Relaxed surfaces of SrCd2As2 (P-3m1)

Miller indices refer to the conventional cell with roughly a = 4.5 Å, c = 7.4 Å. A slab's termination, or an adsorbate's site, needn't be the most stable one. Unless it was free, the lattice is the bulk crystal's, which may come from another functional.

A (01-11) slab (10 As, 10 Cd and 5 Sr atoms), relaxed in r2SCAN+rVV10:
25
Lattice="4.4544 0 0 -2.2272 8.3457 0 0 0 31.1252" pbc="T T F"
Cd 2.227 4.754 8.2
As 0 6.165 8.333
Sr 0 0.003 8.727
As 2.227 2.212 8.906
Cd 0 3.44 9.844
Cd 0 6.497 11.039
As 2.227 7.88 11.828
Sr 2.227 1.772 12.141
As 0 4.035 12.456
Cd 2.227 5.407 13.161
Cd 2.227 8.304 14.525
As 2.227 1.321 15.274
Sr 0 3.566 15.563
As 2.227 5.812 15.851
Cd 0 7.174 16.6
Cd 2.227 1.725 17.964
As 0 3.097 18.669
Sr 2.227 5.361 18.984
As 0 7.598 19.297
Cd 0 0.635 20.086
Cd 0 3.693 21.281
As 2.227 4.92 22.22
Sr 0 7.129 22.398
As 0 0.967 22.792
Cd 2.227 2.378 22.926

A (0001) slab (4 As, 4 Cd and 2 Sr atoms), relaxed in r2SCAN+rVV10:
10
Lattice="4.4544 0 0 -2.2272 3.8576 0 0 0 28.2502" pbc="T T F"
Cd 0 2.572 7.91
As 2.227 1.286 8.473
Sr 0 0 10.427
As 0 2.572 12.276
Cd 2.227 1.286 13.15
Cd 0 2.572 15.1
As 2.227 1.286 15.974
Sr 0 0 17.823
As 0 2.572 19.777
Cd 2.227 1.286 20.34

A (01-12) slab (12 As, 12 Cd and 6 Sr atoms), relaxed in r2SCAN+rVV10:
30
Lattice="4.4544 0 0 0 10.6908 0 0 0 29.6435" pbc="T T F"
As 2.227 2.206 7.651
Sr 0 0.084 8.072
Cd 0 3.489 8.067
As 2.227 8.511 8.454
Cd 0 7.156 8.704
As 0 5.02 10.323
Cd 2.227 6.504 10.726
Sr 2.227 2.732 10.786
Cd 2.227 9.702 10.915
As 0 0.53 11.242
As 2.227 7.795 13.065
Cd 0 9.332 13.298
Sr 0 5.563 13.498
Cd 0 1.809 13.653
As 2.227 3.347 13.913
As 0 10.573 15.73
Cd 2.227 1.42 15.99
Sr 2.227 8.357 16.145
Cd 2.227 4.588 16.345
As 0 6.124 16.578
As 2.227 2.699 18.401
Cd 0 4.217 18.729
Sr 0 0.496 18.858
Cd 0 7.415 18.917
As 2.227 8.899 19.32
Cd 2.227 6.763 20.94
As 0 5.408 21.189
Sr 2.227 3.145 21.571
Cd 2.227 10.43 21.577
As 0 1.023 21.992
